Relaxed point defects in ZrSnO3 (R-3)

Each is one defect in a periodic cell, named by the atoms that it adds and removes. Nearby atoms may have rearranged, and its site needn't be the most stable one. Unless it was free, the lattice is the bulk crystal's, which may come from another functional.

F in place of one O atom (FO35Sn12Zr12, atomic moments summing to 0.5 μB), relaxed in HSE06:
60
Lattice="-2.7123 -7.8298 6.7609 -8.137 1.566 6.7609 -8.137 -1.566 -6.7609" pbc="T T T"
O -9.935 -1.513 -4.455
Zr -8.162 -1.565 -3.377
O -8.988 -3.141 -2.289
O -6.349 -1.505 -2.329
O -11.788 -1.522 -2.233
Sn -10.85 -3.168 -1.202
Sn -5.434 -3.082 -1.204
Sn -10.901 -6.214 1.211
Sn -13.582 -1.655 1.192
Sn -8.148 -1.561 1.215
Sn -2.723 -1.511 1.163
O -7.322 -6.259 2.208
O -4.478 -4.636 2.207
O -1.757 -3.146 2.236
O -12.648 0.03 2.214
O -9.97 -7.871 2.253
O -12.727 -6.25 2.331
O -15.315 -4.677 2.34
O -9.943 -4.625 2.316
O -7.229 -3.172 2.274
O -15.421 -1.563 2.279
O -4.612 -1.525 2.274
O -12.606 -3.177 2.355
O -9.933 -1.546 2.391
O -7.261 -0.013 2.383
Zr -8.183 -7.814 3.299
Zr -2.705 -4.647 3.321
Zr -5.418 -3.129 3.307
Zr -10.93 0.027 3.282
Zr -13.585 -7.83 3.41
Zr -8.137 -4.706 3.361
Zr -16.261 -3.131 3.362
Zr -13.548 -4.693 3.456
Zr -10.82 -3.121 3.486
Zr -5.45 -0.016 3.478
O -6.383 -7.846 4.375
O -8.984 -6.292 4.442
O -3.568 -6.238 4.374
O -6.333 -4.68 4.403
O -17.222 -4.645 4.443
O -3.633 -3.169 4.415
O -11.774 -7.88 4.49
O -14.413 -6.268 4.53
O -14.5 -3.147 4.492
O -6.179 -1.649 4.541
O -11.703 -1.509 4.473
F -9.24 0.374 4.519
O -11.765 -4.644 4.551
O -9.05 -3.28 4.554
Sn -5.412 -6.278 5.488
Sn -16.323 -6.253 5.553
Sn -10.808 -6.297 5.582
Sn -7.852 -2.011 5.89
Sn -13.585 -4.667 7.889
Sn -8.035 -4.711 7.9
O -12.64 -6.326 8.937
O -9.999 -4.661 8.949
O -7.207 -6.345 9.101
Zr -10.832 -6.166 9.986
O -9.123 -6.267 11.194

F in place of one O atom (FO35Sn12Zr12, charge -1), relaxed in HSE06:
60
Lattice="-2.7123 -7.8298 6.7609 -8.137 1.566 6.7609 -8.137 -1.566 -6.7609" pbc="T T T"
O -9.919 -1.529 -4.494
Zr -8.141 -1.576 -3.389
O -8.981 -3.152 -2.314
O -11.749 -1.53 -2.293
O -6.36 -1.528 -2.317
Sn -10.854 -3.167 -1.237
Sn -5.479 -3.129 -1.18
Sn -10.881 -6.264 1.176
Sn -13.507 -1.603 1.199
Sn -2.713 -1.564 1.162
Sn -8.205 -1.451 1.29
O -9.941 -7.909 2.224
O -7.278 -6.298 2.199
O -9.938 -4.66 2.243
O -4.455 -4.671 2.204
O -1.747 -3.178 2.232
O -4.589 -1.537 2.229
O -12.711 -6.262 2.294
O -15.322 -4.698 2.321
O -12.642 -3.198 2.321
O -7.245 -3.132 2.278
O -15.386 -1.564 2.275
O -7.188 0.109 2.348
O -10.064 -1.553 2.352
O -12.538 -0.012 2.357
Zr -8.133 -7.861 3.284
Zr -8.129 -4.726 3.326
Zr -2.687 -4.702 3.331
Zr -16.253 -3.138 3.32
Zr -5.414 -3.142 3.295
Zr -13.567 -7.846 3.364
Zr -13.549 -4.715 3.43
Zr -10.83 -3.149 3.386
Zr -5.432 -0.011 3.398
Zr -10.843 0.005 3.611
O -9.006 -6.296 4.389
O -6.333 -4.683 4.366
O -17.182 -4.641 4.449
O -3.621 -3.151 4.38
O -11.77 -7.884 4.453
O -6.488 -7.825 4.496
O -14.396 -6.291 4.511
O -3.553 -6.117 4.498
O -11.772 -4.679 4.496
O -9.08 -3.315 4.464
O -14.5 -3.184 4.487
O -6.152 -1.627 4.467
O -11.677 -1.602 4.591
F -9.594 1 5.16
Sn -8.145 -1.551 5.373
Sn -10.799 -6.291 5.54
Sn -5.448 -6.255 5.573
Sn -16.255 -6.223 5.582
Sn -8.153 -4.698 7.94
Sn -13.482 -4.809 7.992
O -7.211 -6.301 9.075
O -10.003 -4.783 9.107
O -12.61 -6.365 9.203
Zr -10.866 -6.247 10.342
O -9.068 -6.334 11.348

Nb in place of one Zr atom (NbO36Sn12Zr11, charge -1, atomic moments summing to 1.7 μB), loosely relaxed in r2SCAN+rVV10:
60
Lattice="-2.7123 -7.8298 6.7609 -8.137 1.566 6.7609 -8.137 -1.566 -6.7609" pbc="T T T"
O -9.945 -1.612 -4.54
Nb -8.2 -1.619 -3.367
O -6.37 -1.564 -2.285
O -11.758 -1.53 -2.274
O -9.074 -3.119 -2.192
Sn -5.422 -3.136 -1.189
Sn -10.91 -3.129 -1.125
Sn -13.528 -1.563 1.137
Sn -2.735 -1.614 1.133
Sn -10.857 -6.27 1.18
Sn -8.135 -1.569 1.178
O -15.362 -1.55 2.164
O -9.979 -7.879 2.272
O -12.7 -6.261 2.276
O -7.306 -6.28 2.279
O -9.914 -4.672 2.284
O -4.479 -4.665 2.292
O -15.357 -4.631 2.298
O -12.643 -3.191 2.272
O -7.216 -3.192 2.277
O -1.793 -3.158 2.278
O -9.998 -1.557 2.269
O -4.578 -1.565 2.261
O -12.628 0.044 2.264
O -7.193 0.04 2.275
Zr -13.435 -7.883 3.39
Zr -8.214 -7.874 3.354
Zr -13.595 -4.713 3.397
Zr -8.137 -4.722 3.405
Zr -2.671 -4.678 3.424
Zr -10.866 -3.143 3.352
Zr -5.42 -3.133 3.356
Zr -16.262 -2.981 3.35
Zr -10.863 0.012 3.388
Zr -5.385 0.029 3.375
O -6.385 -7.871 4.464
O -14.403 -6.295 4.475
O -8.99 -6.28 4.497
O -3.559 -6.27 4.481
O -6.343 -4.663 4.48
O -17.167 -4.627 4.469
O -11.783 -4.645 4.484
O -14.495 -3.153 4.48
O -9.069 -3.169 4.465
O -3.656 -3.169 4.49
O -11.703 -1.57 4.468
O -6.272 -1.564 4.466
O -9.061 0.051 4.465
O -11.752 -7.831 4.581
Sn -5.426 -6.284 5.566
Sn -16.254 -6.246 5.556
Sn -10.838 -6.24 5.614
Sn -8.128 -1.564 5.558
Sn -13.577 -4.683 7.952
Sn -8.099 -4.679 7.968
O -12.641 -6.296 9.032
O -9.98 -4.679 9.043
O -7.174 -6.297 9.055
Zr -10.842 -6.256 10.107
O -9.066 -6.294 11.226

Nb in place of one Zr atom (NbO36Sn12Zr11, charge -3), loosely relaxed in r2SCAN+rVV10:
60
Lattice="-2.7123 -7.8298 6.7609 -8.137 1.566 6.7609 -8.137 -1.566 -6.7609" pbc="T T T"
O -9.917 -1.585 -4.477
Nb -7.989 -1.653 -3.35
O -11.766 -1.503 -2.259
O -6.291 -1.716 -2.097
O -9.078 -3.118 -2.036
Sn -5.342 -3.257 -1.071
Sn -10.892 -3.106 -1.067
Sn -10.899 -6.239 1.097
Sn -13.455 -1.563 1.074
Sn -8.145 -1.563 1.215
Sn -2.713 -1.545 1.201
O -10.012 -7.796 2.091
O -15.269 -1.515 2.109
O -12.739 -6.251 2.25
O -7.296 -6.29 2.26
O -9.909 -4.661 2.258
O -4.479 -4.676 2.344
O -15.371 -4.619 2.291
O -12.628 -3.179 2.262
O -7.22 -3.203 2.289
O -1.801 -3.117 2.316
O -4.596 -1.551 2.294
O -10.002 -1.535 2.289
O -12.638 0 2.278
O -7.197 0.052 2.306
Zr -10.845 -3.145 3.34
Zr -8.389 -7.99 3.366
Zr -13.422 -7.879 3.377
Zr -8.138 -4.812 3.373
Zr -13.632 -4.692 3.358
Zr -5.432 -3.144 3.376
Zr -16.263 -2.838 3.417
Zr -10.925 0.04 3.445
Zr -5.392 0.038 3.427
Zr -2.632 -4.642 3.472
O -6.385 -7.861 4.499
O -11.727 -7.844 4.509
O -14.381 -6.285 4.48
O -9.045 -6.302 4.502
O -3.561 -6.264 4.511
O -6.365 -4.664 4.496
O -17.166 -4.629 4.526
O -11.79 -4.645 4.456
O -14.464 -3.157 4.509
O -9.058 -3.198 4.454
O -3.667 -3.153 4.507
O -11.662 -1.595 4.513
O -6.293 -1.565 4.491
O -9.068 0.05 4.486
Sn -8.164 -1.592 5.548
Sn -5.448 -6.298 5.58
Sn -16.234 -6.223 5.584
Sn -10.892 -6.243 5.584
Sn -13.59 -4.695 7.982
Sn -8.105 -4.657 8.005
O -12.644 -6.304 9.063
O -7.186 -6.3 9.071
O -9.989 -4.668 9.071
Zr -10.858 -6.246 10.132
O -9.076 -6.279 11.258

Nb in place of one Zr atom (NbO36Sn12Zr11, charge -2, atomic moments summing to 2.5 μB), loosely relaxed in r2SCAN+rVV10:
60
Lattice="-2.7123 -7.8298 6.7609 -8.137 1.566 6.7609 -8.137 -1.566 -6.7609" pbc="T T T"
O -9.957 -1.614 -4.573
Nb -8.13 -1.57 -3.374
O -11.754 -1.526 -2.27
O -9.073 -3.137 -2.17
O -6.303 -1.606 -2.164
Sn -5.391 -3.186 -1.139
Sn -10.887 -3.127 -1.125
Sn -10.895 -6.225 1.123
Sn -13.514 -1.577 1.12
Sn -2.729 -1.609 1.134
Sn -8.143 -1.563 1.18
O -9.994 -7.798 2.166
O -15.326 -1.549 2.169
O -12.714 -6.253 2.258
O -7.303 -6.296 2.286
O -9.914 -4.657 2.259
O -4.484 -4.675 2.31
O -15.367 -4.626 2.3
O -12.639 -3.197 2.263
O -7.221 -3.195 2.271
O -1.789 -3.163 2.274
O -4.586 -1.564 2.261
O -10.002 -1.543 2.273
O -12.643 0.027 2.265
O -7.19 0.038 2.284
Zr -10.86 -3.14 3.342
Zr -13.391 -7.912 3.367
Zr -8.314 -7.935 3.359
Zr -8.143 -4.757 3.379
Zr -13.607 -4.719 3.391
Zr -2.661 -4.669 3.429
Zr -5.43 -3.132 3.358
Zr -16.262 -2.94 3.372
Zr -10.895 0.026 3.404
Zr -5.371 0.033 3.384
O -6.394 -7.855 4.455
O -14.396 -6.305 4.466
O -9.011 -6.282 4.495
O -3.56 -6.272 4.483
O -6.358 -4.654 4.481
O -17.165 -4.628 4.478
O -11.786 -4.635 4.477
O -14.487 -3.166 4.489
O -9.064 -3.179 4.453
O -3.661 -3.165 4.484
O -11.686 -1.578 4.479
O -6.282 -1.563 4.467
O -9.069 0.045 4.474
O -11.724 -7.79 4.576
Sn -5.444 -6.289 5.556
Sn -16.237 -6.247 5.551
Sn -10.841 -6.21 5.619
Sn -8.141 -1.578 5.559
Sn -13.593 -4.695 7.969
Sn -8.098 -4.673 7.982
O -12.637 -6.308 9.035
O -7.174 -6.297 9.055
O -9.983 -4.686 9.054
Zr -10.849 -6.265 10.116
O -9.068 -6.297 11.232

Nb in place of one Zr atom (NbO36Sn12Zr11, atomic moments summing to 0.9 μB), loosely relaxed in r2SCAN+rVV10:
60
Lattice="-2.7123 -7.8298 6.7609 -8.137 1.566 6.7609 -8.137 -1.566 -6.7609" pbc="T T T"
O -9.842 -1.547 -4.476
Nb -8.137 -1.632 -3.377
O -11.757 -1.532 -2.287
O -6.422 -1.547 -2.303
O -9.014 -3.122 -2.212
Sn -5.424 -3.147 -1.179
Sn -10.883 -3.124 -1.143
Sn -13.517 -1.558 1.137
Sn -10.868 -6.275 1.18
Sn -8.142 -1.562 1.181
Sn -2.722 -1.573 1.171
O -15.377 -1.542 2.208
O -9.961 -7.899 2.262
O -12.72 -6.258 2.271
O -7.301 -6.271 2.26
O -15.362 -4.655 2.298
O -9.918 -4.67 2.277
O -4.481 -4.66 2.287
O -12.642 -3.177 2.269
O -7.212 -3.179 2.279
O -1.797 -3.148 2.284
O -10.002 -1.555 2.278
O -4.566 -1.558 2.272
O -12.632 0.025 2.279
O -7.201 0.041 2.285
Zr -8.175 -7.842 3.317
Zr -13.526 -7.833 3.396
Zr -13.584 -4.692 3.379
Zr -8.138 -4.703 3.395
Zr -2.694 -4.687 3.423
Zr -10.854 -3.143 3.355
Zr -5.419 -3.135 3.362
Zr -16.276 -3.045 3.355
Zr -10.856 0.004 3.411
Zr -5.416 0.013 3.392
O -11.75 -7.895 4.472
O -6.398 -7.877 4.473
O -14.39 -6.279 4.495
O -8.991 -6.284 4.471
O -3.564 -6.266 4.49
O -11.779 -4.659 4.469
O -6.345 -4.667 4.473
O -17.177 -4.634 4.473
O -9.069 -3.17 4.472
O -3.647 -3.162 4.49
O -14.493 -3.146 4.474
O -11.71 -1.579 4.487
O -6.274 -1.569 4.481
O -9.061 0.047 4.483
Sn -10.842 -6.275 5.561
Sn -5.438 -6.28 5.576
Sn -16.27 -6.243 5.572
Sn -8.131 -1.572 5.576
Sn -13.556 -4.687 7.942
Sn -8.13 -4.688 7.951
O -12.652 -6.298 9.049
O -7.183 -6.31 9.047
O -9.995 -4.682 9.041
Zr -10.853 -6.256 10.119
O -9.063 -6.287 11.229

Nb in place of one Zr atom (NbO84Sn28Zr27, charge +1), loosely relaxed in r2SCAN+rVV10:
140
Lattice="10.8493 9.3958 0 -2.7123 14.0937 0 2.7123 7.8298 13.5218" pbc="T T T"
Sn -0.014 3.14 1.16
Sn 2.714 7.831 1.162
Sn 8.134 7.812 1.16
Sn 0.014 12.536 1.161
Sn 5.423 12.53 1.175
Sn 2.716 17.226 1.174
Sn 8.134 17.223 1.173
O 0.924 4.727 2.273
O 3.631 6.216 2.275
O 0.855 7.842 2.274
O 6.294 7.833 2.277
O 3.652 9.433 2.275
O 9.153 9.429 2.285
O 0.92 10.929 2.272
O 6.376 10.903 2.266
O 3.565 12.543 2.284
O 9.02 12.528 2.295
O 0.915 14.111 2.295
O 6.361 14.118 2.298
O -1.834 15.543 2.283
O 3.621 15.619 2.297
O 9.053 15.607 2.283
O 0.831 17.213 2.268
O 6.291 17.241 2.298
O 3.654 18.828 2.285
O 9.066 18.86 2.266
O 6.338 20.337 2.294
O 8.955 22.004 2.285
Zr 8.136 10.962 3.35
Zr 8.136 20.358 3.349
Zr 2.711 4.701 3.39
Zr -0.001 6.269 3.355
Zr 5.42 6.26 3.358
Zr 0.003 9.396 3.389
Zr 5.422 9.393 3.393
Zr 2.717 10.96 3.357
Zr 2.712 14.092 3.416
Zr 8.139 14.094 3.416
Zr 0.001 15.658 3.351
Zr 5.425 15.659 3.362
Zr 5.422 18.792 3.417
Nb 8.137 23.49 3.394
O 1.776 6.221 4.473
O 4.573 7.823 4.475
O 1.787 9.443 4.473
O 7.237 9.429 4.464
O 9.964 10.85 4.461
O 4.504 10.932 4.467
O 1.844 12.511 4.487
O 7.31 12.494 4.49
O -1.011 14.133 4.463
O 4.502 14.137 4.487
O 9.941 14.133 4.488
O 1.741 15.608 4.491
O 7.205 15.622 4.486
O -0.879 17.205 4.461
O 4.567 17.219 4.486
O 9.98 17.227 4.464
O 1.789 18.821 4.468
O 7.222 18.876 4.491
O 4.49 20.334 4.489
O 9.915 20.345 4.46
O 7.32 21.994 4.461
Sn 2.711 7.828 5.58
Sn -0.004 12.505 5.593
Sn 5.432 12.523 5.593
Sn 10.868 12.535 5.592
Sn 2.704 17.221 5.593
Sn 8.139 17.234 5.592
Sn 5.41 21.938 5.594
Sn 5.427 9.395 7.949
Sn 2.711 14.094 7.95
Sn -0.001 18.789 7.95
Sn 5.426 18.79 7.95
Sn 8.138 23.491 7.947
Sn 8.135 14.094 7.95
Sn 10.849 18.795 7.951
O 3.573 9.403 9.036
O 0.932 11.002 9.038
O 6.357 10.998 9.039
O 3.635 12.484 9.039
O 9.059 12.485 9.039
O 0.858 14.1 9.043
O 6.283 14.099 9.042
O 11.705 14.099 9.038
O 3.644 15.697 9.041
O 9.068 15.698 9.04
O 0.921 17.182 9.039
O 6.347 17.182 9.04
O 11.771 17.185 9.034
O 3.571 18.797 9.041
O 8.996 18.798 9.041
O 0.931 20.392 9.036
O 6.357 20.394 9.041
O 3.636 21.879 9.036
O 9.06 21.881 9.04
O 6.283 23.495 9.04
O 9.069 25.094 9.041
Zr 2.713 7.83 10.12
Zr 5.425 12.527 10.125
Zr 2.711 17.226 10.125
Zr 8.137 17.226 10.126
Zr 5.425 21.923 10.125
Zr 10.849 21.925 10.128
Zr 8.136 26.622 10.126
Zr 2.712 10.962 10.157
Zr 5.424 15.66 10.16
Zr 10.85 15.661 10.156
Zr 2.713 20.358 10.157
Zr 8.137 20.358 10.159
Zr 5.425 25.055 10.157
Zr 10.848 25.055 10.16
O 1.855 9.389 11.238
O 4.502 11.004 11.245
O 1.78 12.488 11.246
O 7.206 12.491 11.243
O 4.566 14.087 11.243
O 9.994 14.09 11.244
O 1.79 15.702 11.245
O 7.215 15.703 11.245
O 12.64 15.704 11.24
O 4.492 17.19 11.243
O 9.919 17.189 11.244
O 1.852 18.787 11.243
O 7.278 18.786 11.244
O 4.5 20.403 11.246
O 9.928 20.398 11.246
O 1.78 21.887 11.239
O 7.205 21.886 11.245
O 4.565 23.483 11.242
O 9.99 23.484 11.246
O 7.215 25.097 11.246
O 9.918 26.587 11.244
Sn 2.713 14.095 12.334
Sn 8.137 14.092 12.334
Sn 5.424 18.792 12.334
Sn 10.853 18.789 12.332
Sn 2.71 23.489 12.333
Sn 8.136 23.488 12.336
Sn 10.849 28.192 12.333

Nb in place of one Zr atom (NbO36Sn12Zr11, charge +1), relaxed in HSE06:
60
Lattice="-2.7123 -7.8298 6.7609 -8.137 1.566 6.7609 -8.137 -1.566 -6.7609" pbc="T T T"
O -9.826 -1.53 -4.458
Nb -8.136 -1.564 -3.367
O -8.935 -3.055 -2.304
O -11.757 -1.522 -2.306
O -6.448 -1.519 -2.308
Sn -5.425 -3.155 -1.197
Sn -10.866 -3.12 -1.207
Sn -10.865 -6.254 1.191
Sn -13.547 -1.556 1.199
Sn -8.145 -1.562 1.196
Sn -2.713 -1.584 1.193
O -9.971 -7.961 2.291
O -12.698 -6.263 2.292
O -7.318 -6.279 2.27
O -9.925 -4.665 2.283
O -4.481 -4.655 2.29
O -15.336 -4.639 2.294
O -12.639 -3.181 2.282
O -7.212 -3.185 2.281
O -1.784 -3.161 2.303
O -10.013 -1.556 2.284
O -4.567 -1.562 2.276
O -15.464 -1.483 2.296
O -12.646 0.025 2.309
O -7.202 0.047 2.285
Zr -13.565 -7.832 3.35
Zr -8.138 -7.83 3.354
Zr -13.553 -4.696 3.4
Zr -8.139 -4.695 3.384
Zr -2.716 -4.698 3.41
Zr -16.273 -3.132 3.356
Zr -10.846 -3.131 3.36
Zr -5.426 -3.133 3.357
Zr -10.846 -0.003 3.411
Zr -5.431 -0.005 3.383
O -11.734 -7.947 4.443
O -6.397 -7.886 4.477
O -14.388 -6.285 4.47
O -9.005 -6.282 4.457
O -3.557 -6.267 4.482
O -11.772 -4.654 4.476
O -6.353 -4.663 4.456
O -17.19 -4.614 4.482
O -14.494 -3.156 4.456
O -9.071 -3.178 4.463
O -3.647 -3.161 4.474
O -11.707 -1.58 4.485
O -6.268 -1.57 4.47
O -9.063 0.05 4.476
Sn -16.27 -6.267 5.555
Sn -10.828 -6.256 5.559
Sn -5.431 -6.268 5.558
Sn -8.13 -1.572 5.559
Sn -13.56 -4.697 7.965
Sn -8.142 -4.69 7.961
O -7.183 -6.323 9.034
O -12.649 -6.306 9.063
O -9.993 -4.681 9.055
Zr -10.85 -6.261 10.125
O -9.058 -6.299 11.216

Nb in place of one Zr atom (NbO36Sn12Zr11, atomic moments summing to 0.9 μB), relaxed in HSE06:
60
Lattice="-2.7123 -7.8298 6.7609 -8.137 1.566 6.7609 -8.137 -1.566 -6.7609" pbc="T T T"
O -9.83 -1.538 -4.459
Nb -8.137 -1.617 -3.375
O -11.757 -1.527 -2.294
O -6.435 -1.536 -2.315
O -9.004 -3.135 -2.232
Sn -10.87 -3.127 -1.162
Sn -5.429 -3.146 -1.207
Sn -10.867 -6.268 1.199
Sn -13.534 -1.562 1.157
Sn -8.143 -1.562 1.203
Sn -2.713 -1.572 1.2
O -15.392 -1.557 2.231
O -9.954 -7.891 2.27
O -12.724 -6.258 2.282
O -7.305 -6.269 2.27
O -9.915 -4.659 2.285
O -4.479 -4.653 2.292
O -15.354 -4.648 2.31
O -12.641 -3.184 2.277
O -7.207 -3.184 2.284
O -1.789 -3.16 2.291
O -10.009 -1.553 2.285
O -4.566 -1.558 2.278
O -12.639 0.028 2.29
O -7.195 0.045 2.289
Zr -8.174 -7.836 3.318
Zr -13.526 -7.833 3.397
Zr -13.577 -4.693 3.384
Zr -8.139 -4.7 3.393
Zr -2.697 -4.691 3.418
Zr -16.275 -3.058 3.362
Zr -10.855 -3.138 3.353
Zr -5.418 -3.132 3.361
Zr -10.86 0.003 3.408
Zr -5.413 0.01 3.391
O -11.757 -7.885 4.467
O -6.4 -7.882 4.463
O -14.388 -6.279 4.485
O -8.984 -6.28 4.466
O -3.561 -6.269 4.476
O -6.349 -4.657 4.464
O -17.184 -4.633 4.466
O -11.781 -4.647 4.464
O -14.496 -3.156 4.47
O -9.074 -3.174 4.462
O -3.647 -3.168 4.479
O -11.707 -1.577 4.48
O -6.27 -1.569 4.469
O -9.068 0.052 4.473
Sn -10.844 -6.27 5.542
Sn -5.441 -6.28 5.549
Sn -16.272 -6.251 5.552
Sn -8.131 -1.571 5.551
Sn -13.555 -4.689 7.965
Sn -8.124 -4.689 7.978
O -10 -4.685 9.048
O -12.647 -6.307 9.054
O -7.179 -6.319 9.054
Zr -10.851 -6.26 10.119
O -9.066 -6.297 11.221

Nb in place of one Zr atom (NbO36Sn12Zr11, charge -1, atomic moments summing to 1.7 μB), relaxed in HSE06:
60
Lattice="-2.7123 -7.8298 6.7609 -8.137 1.566 6.7609 -8.137 -1.566 -6.7609" pbc="T T T"
O -9.949 -1.596 -4.523
Nb -8.192 -1.61 -3.367
O -6.361 -1.56 -2.294
O -11.761 -1.525 -2.282
O -9.065 -3.136 -2.216
Sn -10.897 -3.132 -1.151
Sn -5.419 -3.133 -1.21
Sn -10.857 -6.267 1.201
Sn -13.53 -1.569 1.155
Sn -8.135 -1.569 1.204
Sn -2.73 -1.6 1.16
O -15.359 -1.574 2.187
O -9.969 -7.872 2.282
O -12.707 -6.263 2.285
O -7.307 -6.275 2.29
O -9.911 -4.665 2.293
O -4.479 -4.658 2.295
O -15.349 -4.633 2.306
O -12.637 -3.199 2.278
O -7.212 -3.196 2.286
O -1.786 -3.163 2.282
O -10.003 -1.556 2.277
O -4.582 -1.561 2.27
O -12.627 0.046 2.273
O -7.189 0.044 2.282
Zr -16.26 -2.999 3.349
Zr -13.448 -7.876 3.388
Zr -8.209 -7.871 3.356
Zr -13.591 -4.711 3.399
Zr -8.138 -4.72 3.405
Zr -2.674 -4.681 3.416
Zr -10.864 -3.141 3.352
Zr -5.419 -3.13 3.355
Zr -10.864 0.01 3.388
Zr -5.39 0.025 3.381
O -6.383 -7.876 4.457
O -14.403 -6.289 4.466
O -8.984 -6.281 4.489
O -3.554 -6.27 4.469
O -6.346 -4.653 4.473
O -17.176 -4.628 4.459
O -11.786 -4.636 4.478
O -14.499 -3.158 4.474
O -9.073 -3.174 4.461
O -3.655 -3.175 4.477
O -11.694 -1.57 4.464
O -6.27 -1.567 4.461
O -9.063 0.055 4.458
O -11.777 -7.817 4.565
Sn -5.429 -6.283 5.54
Sn -16.257 -6.247 5.535
Sn -8.131 -1.565 5.54
Sn -10.843 -6.24 5.591
Sn -13.577 -4.684 7.973
Sn -8.101 -4.681 7.99
O -12.638 -6.304 9.039
O -9.988 -4.682 9.048
O -7.181 -6.304 9.064
Zr -10.842 -6.259 10.108
O -9.073 -6.302 11.221

Nb in place of one Zr atom (NbO36Sn12Zr11, charge -2, atomic moments summing to 2.5 μB), relaxed in HSE06:
60
Lattice="-2.7123 -7.8298 6.7609 -8.137 1.566 6.7609 -8.137 -1.566 -6.7609" pbc="T T T"
O -9.984 -1.6 -4.569
Nb -8.138 -1.569 -3.369
O -11.752 -1.525 -2.282
O -9.081 -3.17 -2.182
O -6.274 -1.595 -2.181
Sn -5.391 -3.177 -1.157
Sn -10.885 -3.139 -1.148
Sn -10.881 -6.223 1.146
Sn -13.522 -1.584 1.146
Sn -8.143 -1.565 1.209
Sn -2.73 -1.599 1.155
O -9.968 -7.777 2.186
O -15.323 -1.578 2.185
O -12.71 -6.256 2.269
O -7.299 -6.285 2.298
O -4.483 -4.667 2.304
O -15.355 -4.63 2.31
O -9.906 -4.646 2.271
O -12.634 -3.204 2.273
O -7.218 -3.202 2.28
O -1.785 -3.166 2.28
O -4.594 -1.561 2.266
O -10.009 -1.544 2.279
O -12.645 0.032 2.275
O -7.188 0.043 2.288
Zr -10.86 -3.137 3.345
Zr -13.398 -7.908 3.365
Zr -8.305 -7.928 3.365
Zr -8.143 -4.755 3.384
Zr -13.604 -4.721 3.396
Zr -2.664 -4.674 3.42
Zr -5.426 -3.132 3.352
Zr -16.261 -2.949 3.372
Zr -10.896 0.027 3.405
Zr -5.373 0.032 3.385
O -6.387 -7.859 4.448
O -14.397 -6.298 4.461
O -9.007 -6.284 4.489
O -3.556 -6.274 4.469
O -17.175 -4.634 4.464
O -11.787 -4.625 4.475
O -6.358 -4.646 4.473
O -14.493 -3.168 4.484
O -9.07 -3.183 4.453
O -3.664 -3.178 4.473
O -11.678 -1.574 4.475
O -6.275 -1.568 4.46
O -9.071 0.052 4.462
O -11.757 -7.769 4.57
Sn -5.444 -6.286 5.53
Sn -16.237 -6.248 5.528
Sn -8.141 -1.578 5.532
Sn -10.851 -6.212 5.6
Sn -13.593 -4.696 7.986
Sn -8.096 -4.673 8.001
O -12.636 -6.314 9.039
O -7.184 -6.301 9.063
O -9.988 -4.687 9.054
Zr -10.847 -6.265 10.113
O -9.074 -6.305 11.226

Nb in place of one Zr atom (NbO36Sn12Zr11, charge -3), relaxed in HSE06:
60
Lattice="-2.7123 -7.8298 6.7609 -8.137 1.566 6.7609 -8.137 -1.566 -6.7609" pbc="T T T"
O -9.925 -1.581 -4.474
Nb -7.988 -1.651 -3.354
O -11.769 -1.496 -2.263
O -6.281 -1.721 -2.108
O -9.078 -3.121 -2.043
Sn -5.348 -3.26 -1.096
Sn -10.89 -3.113 -1.089
Sn -10.897 -6.238 1.117
Sn -13.446 -1.558 1.101
Sn -8.146 -1.56 1.235
Sn -2.714 -1.548 1.223
O -10.009 -7.795 2.093
O -15.246 -1.518 2.128
O -12.741 -6.253 2.26
O -7.3 -6.285 2.277
O -9.901 -4.65 2.264
O -4.477 -4.667 2.344
O -15.362 -4.619 2.293
O -12.622 -3.192 2.267
O -7.218 -3.203 2.298
O -1.794 -3.12 2.326
O -10.005 -1.536 2.3
O -4.601 -1.55 2.305
O -12.629 0.013 2.29
O -7.193 0.058 2.313
Zr -10.846 -3.146 3.341
Zr -8.407 -8.005 3.369
Zr -13.423 -7.882 3.375
Zr -8.141 -4.805 3.374
Zr -13.633 -4.693 3.359
Zr -5.431 -3.143 3.374
Zr -16.256 -2.818 3.412
Zr -5.391 0.037 3.43
Zr -2.635 -4.644 3.468
Zr -10.921 0.039 3.451
O -6.385 -7.869 4.497
O -11.738 -7.836 4.503
O -14.382 -6.282 4.47
O -9.041 -6.304 4.486
O -3.559 -6.265 4.496
O -6.37 -4.657 4.49
O -17.174 -4.623 4.513
O -11.791 -4.639 4.451
O -14.472 -3.169 4.502
O -9.066 -3.202 4.454
O -3.674 -3.167 4.503
O -11.656 -1.596 4.506
O -6.289 -1.568 4.484
O -9.066 0.055 4.483
Sn -8.162 -1.596 5.535
Sn -5.451 -6.296 5.554
Sn -16.233 -6.22 5.556
Sn -10.89 -6.245 5.557
Sn -13.593 -4.694 8.006
Sn -8.106 -4.657 8.021
O -12.643 -6.311 9.071
O -7.191 -6.306 9.076
O -9.995 -4.668 9.077
Zr -10.858 -6.247 10.134
O -9.081 -6.284 11.249
